Relaxed surfaces of Y2Fe14Co3 (R-3m)

Miller indices refer to the conventional cell with roughly a = 8.5 Å, c = 12.4 Å. A slab's termination, or an adsorbate's site, needn't be the most stable one. Unless it was free, the lattice is the bulk crystal's, which may come from another functional.

A (10-11) slab (6 Co, 28 Fe and 4 Y atoms, net moment 85.5 μB), relaxed in r2SCAN with the first 13 atoms held:
38
Lattice="6.4085 0 0 -0.7272 6.3671 0 0 0 26.9931" pbc="T T F"
Fe 0.928 0.838 11.687
Fe 4.954 5.35 11.687
Fe -0.238 3.048 12.008
Y 2.96 3.077 12.034
Fe 2.626 6.257 12.008
Co 5.318 0.973 13.009
Fe 0.874 2.056 14.01
Y 0.54 5.237 13.984
Fe 3.737 5.265 14.01
Fe 3.299 1.109 14.331
Fe 4.954 2.963 14.331
Fe 2.626 3.375 15.201
Fe 5.71 0.623 15.567
Fe 1.652 1.353 7.728
Y 1.254 4.599 7.716
Fe 4.524 4.572 7.728
Fe 4.095 0.463 8.02
Fe 5.686 2.246 8.02
Fe 3.363 2.717 8.858
Fe -0.697 6.34 9.188
Co 2.484 0.657 9.846
Fe 0.92 2.516 9.835
Co 5.31 3.825 9.846
Fe 3.286 5.167 9.835
Fe 4.939 1.312 10.47
Fe 0.866 4.946 10.808
Co 1.751 1.299 16.187
Fe 0.215 3.161 16.179
Co 4.589 4.48 16.187
Fe 2.565 5.795 16.179
Fe 4.182 1.986 16.801
Fe 0.155 5.58 17.163
Fe 0.153 1.494 17.982
Fe 4.215 6.046 17.982
Y 2.26 3.701 18.345
Fe 2.554 0.559 18.353
Fe 5.416 3.767 18.353
Co 4.452 1.746 19.179

A (10-11) slab (12 Co, 56 Fe and 8 Y atoms, net moment 171 μB), relaxed in r2SCAN:
76
Lattice="8.5333 0 0 0 9.5634 0 0 0 27.9679" pbc="T T F"
Co 4.267 5.119 7.833
Y 4.267 2.179 8.681
Fe 2.119 4.471 8.657
Fe 6.414 4.471 8.657
Y 0 6.889 8.682
Fe 2.112 9.209 8.682
Fe 6.421 9.209 8.682
Fe 1.175 2.022 8.976
Fe 7.359 2.022 8.976
Fe 3.042 6.828 9.034
Fe 5.492 6.828 9.034
Fe 4.267 8.9 9.811
Fe 0 4.058 9.854
Fe 4.267 4.729 10.213
Fe 0 9.519 10.152
Fe 2.479 0.991 10.788
Fe 6.054 0.991 10.788
Co 2.128 3.37 10.811
Co 6.406 3.37 10.811
Fe 1.749 5.762 10.837
Fe 6.784 5.762 10.837
Co 2.138 8.143 10.817
Co 6.395 8.143 10.817
Fe 0 1.968 11.438
Fe 4.267 6.764 11.456
Fe 4.267 2.631 11.773
Fe 0 7.439 11.798
Fe 1.247 9.433 12.649
Fe 7.286 9.433 12.649
Fe 3.016 4.643 12.672
Fe 5.518 4.643 12.672
Fe 2.114 2.2 12.975
Fe 6.42 2.2 12.975
Y 0 4.622 13.018
Fe 2.146 6.997 12.997
Fe 6.387 6.997 12.997
Y 4.267 9.401 13.001
Co 0 1.463 13.983
Co 4.267 6.243 13.985
Y 4.267 3.084 14.95
Fe 2.121 0.709 14.971
Fe 6.413 0.709 14.971
Fe 2.153 5.505 14.993
Fe 6.38 5.505 14.993
Y 0 7.868 14.967
Fe 1.251 3.063 15.296
Fe 7.282 3.063 15.296
Fe 3.019 7.836 15.319
Fe 5.514 7.836 15.319
Fe 4.267 0.266 16.17
Fe 0 5.075 16.194
Fe 0 0.941 16.512
Fe 4.267 5.737 16.529
Fe 2.518 1.943 17.131
Fe 6.015 1.943 17.131
Co 2.139 4.336 17.157
Co 6.394 4.336 17.157
Fe 1.788 6.715 17.18
Fe 6.746 6.715 17.18
Co 2.128 9.126 17.151
Co 6.405 9.126 17.151
Fe 0 2.976 17.755
Fe 4.267 7.75 17.816
Fe 4.267 3.647 18.114
Fe 0 8.369 18.156
Fe 1.225 0.877 18.934
Fe 7.308 0.877 18.934
Fe 3.092 5.684 18.992
Fe 5.441 5.684 18.992
Y 4.267 0.817 19.285
Fe 2.147 3.235 19.311
Fe 6.386 3.235 19.311
Y 0 5.526 19.287
Fe 2.154 8.06 19.286
Fe 6.379 8.06 19.286
Co 0 2.587 20.135

A (11-20) slab (9 Co, 42 Fe and 6 Y atoms, net moment 129 μB), relaxed in r2SCAN with the first 19 atoms held:
57
Lattice="6.4085 0 0 1.4544 9.4521 0 0 0 26.8571" pbc="T T F"
Fe 2.382 3.349 11.917
Fe 5.481 6.103 11.917
Fe 0 0 12.455
Fe 2.328 0.889 12.824
Co 0.364 2.363 12.807
Fe 4.807 3.837 12.79
Fe 3.056 5.615 12.79
Co 1.091 7.089 12.807
Fe 5.534 8.564 12.824
Fe 0.727 4.726 13.159
Fe 4.754 1.377 13.698
Fe 3.109 8.076 13.698
Co 3.204 0 14.94
Fe 0.756 0.909 14.94
Fe 5.919 3.233 14.94
Y 2.721 3.271 14.94
Fe 1.944 6.219 14.94
Y 5.141 6.181 14.94
Fe 7.107 8.543 14.94
Fe 4.65 1.401 7.703
Fe 3.213 8.051 7.703
Fe 0.727 4.726 8.22
Fe 2.277 0.871 8.527
Fe 5.586 8.581 8.527
Co 6.621 2.343 8.648
Fe 4.752 3.785 8.595
Fe 3.111 5.667 8.595
Co 1.242 7.109 8.648
Fe 0 0 8.961
Fe 2.336 3.349 9.371
Fe 5.527 6.104 9.371
Fe 1.229 1.494 10.68
Y 4.387 1.46 10.674
Fe 6.358 3.828 10.699
Co 3.931 4.726 10.658
Fe 1.505 5.624 10.699
Y 3.476 7.992 10.674
Fe 6.634 7.958 10.68
Fe 4.773 1.352 16.163
Fe 3.09 8.1 16.163
Fe 0.727 4.726 16.666
Co 0.38 2.357 17.047
Co 7.483 7.095 17.047
Fe 2.357 0.892 17.107
Fe 4.785 3.817 17.071
Fe 3.077 5.635 17.071
Fe 5.506 8.561 17.107
Fe 0 0 17.424
Fe 2.364 3.396 18.053
Fe 5.499 6.056 18.053
Fe 6.36 3.851 19.032
Fe 1.503 5.601 19.032
Y 4.487 1.521 19.113
Fe 1.15 1.57 19.131
Co 3.931 4.726 19.144
Y 3.376 7.931 19.113
Fe 6.713 7.882 19.131

A (11-23) slab (12 Co, 56 Fe and 8 Y atoms, net moment 171.2 μB), relaxed in r2SCAN with the first 27 atoms held:
76
Lattice="6.4085 0 0 -0.7272 13.6445 0 0 0 27.6107" pbc="T T F"
Fe 1.601 3.346 12.227
Y 1.267 10.146 12.214
Co 2.477 5.639 12.328
Fe 4.465 10.159 12.251
Co 5.318 12.462 12.328
Fe 0.489 1.12 12.404
Y 3.687 1.133 12.441
Fe 3.353 7.932 12.428
Fe 5.681 3.308 13.188
Fe 4.925 5.954 13.18
Fe 0.928 7.282 13.188
Fe 3.299 11.968 13.561
Fe 0.874 12.956 13.717
Co 5.318 8.459 13.805
Fe 3.353 3.962 13.894
Fe 0.928 4.95 14.049
Fe 3.299 9.636 14.422
Fe 5.71 10.964 14.43
Fe 4.954 13.611 14.422
Y 1.267 2.141 15.17
Fe 4.465 2.154 15.206
Fe 0.874 8.986 15.183
Co 5.318 4.457 15.283
Co 1.75 11.279 15.283
Fe -0.238 6.759 15.36
Y 2.96 6.773 15.396
Fe 2.626 13.572 15.384
Fe 4.864 0.662 7.775
Fe 2.345 1.608 7.882
Fe 0.016 2.226 8.538
Fe 4.164 12.013 8.598
Fe 0.069 13.354 8.579
Fe 5.236 4.487 9.29
Y 1.959 4.569 9.295
Fe 1.59 11.352 9.292
Co -0.349 6.724 9.424
Co 2.52 13.642 9.416
Fe 4.084 2.318 9.474
Fe 0.357 9.116 9.526
Y 3.581 9.066 9.539
Fe 5.696 11.266 10.208
Fe 5.703 0.317 10.288
Fe 1.673 1.68 10.267
Fe 4.069 6.305 10.635
Fe 1.585 7.328 10.756
Co 6.038 2.835 10.855
Fe 3.365 11.933 10.926
Fe 0.938 12.952 11.107
Fe 5.671 7.983 11.446
Fe 4 3.989 11.463
Fe 0.039 5.327 11.462
Fe 4.188 11.595 16.148
Fe 4.962 8.96 16.152
Fe 0.227 12.934 16.153
Fe 3.291 3.949 16.493
Fe 0.879 4.968 16.671
Co 5.323 0.44 16.766
Fe 2.629 9.597 16.86
Fe 0.166 10.609 16.978
Fe 5.67 2.955 17.337
Fe 3.292 1.581 17.354
Fe 4.966 5.605 17.398
Y 0.626 7.826 18.123
Fe 3.902 7.796 18.076
Fe 0.856 0.963 18.156
Co 1.721 3.252 18.204
Co 4.567 10.168 18.178
Fe 2.623 5.566 18.3
Y 2.263 12.346 18.319
Fe 5.409 12.416 18.321
Fe 4.924 0.998 19.106
Fe 4.166 3.575 19.061
Fe 0.193 4.844 19.051
Co 4.546 6.005 19.608
Fe 2.586 1.664 19.742
Fe 0.013 2.591 19.879

A (01-12) slab (9 Co, 42 Fe and 6 Y atoms, net moment 127.5 μB), relaxed in r2SCAN with the first 19 atoms held:
57
Lattice="6.4085 0 0 0 8.5333 0 0 0 28.6085" pbc="T T F"
Co 5.318 2.133 12.376
Co 5.318 6.4 12.376
Fe 6.171 4.267 13.246
Y 2.96 4.267 13.284
Fe 3.299 1.243 13.363
Fe 3.299 7.29 13.363
Fe 5.71 0 13.83
Fe 0.874 2.116 13.85
Fe 0.874 6.417 13.85
Co 1.75 0 14.739
Fe 4.954 2.486 14.739
Fe 4.954 6.048 14.739
Fe 4.198 0 15.648
Fe 2.626 2.116 15.628
Fe 2.626 6.417 15.628
Fe 0.2 1.243 16.116
Fe 0.2 7.29 16.116
Y 0.54 4.267 16.194
Fe 3.737 4.267 16.232
Co 6.11 2.228 7.756
Co 6.11 6.305 7.756
Fe 0.317 0 8.621
Y 3.585 0 8.59
Fe 4.028 3.072 8.665
Fe 4.028 5.462 8.665
Fe 0.032 4.267 9.07
Fe 1.602 2.138 9.158
Fe 1.602 6.395 9.158
Fe 5.663 1.811 9.981
Co 2.464 4.267 10.04
Fe 5.663 6.723 9.981
Fe 3.346 2.145 10.892
Fe 4.956 4.267 10.94
Fe 3.346 6.389 10.892
Fe 0.925 3.015 11.418
Fe 0.925 5.518 11.418
Y 1.262 0 11.473
Fe 4.464 0 11.47
Co 4.593 2.132 17.108
Co 4.593 6.401 17.108
Y 2.26 0 17.998
Fe 5.437 0 17.99
Fe 2.571 3.014 18.079
Fe 2.571 5.52 18.079
Fe 4.934 4.267 18.526
Fe 0.134 2.136 18.591
Fe 0.134 6.398 18.591
Co 0.995 4.267 19.44
Fe 4.22 1.782 19.535
Fe 4.22 6.751 19.535
Fe 1.91 2.146 20.315
Fe 3.454 4.267 20.342
Fe 1.91 6.387 20.315
Y 6.374 0 20.794
Fe 5.792 3.043 20.773
Fe 5.792 5.491 20.773
Fe 3.104 0 20.875
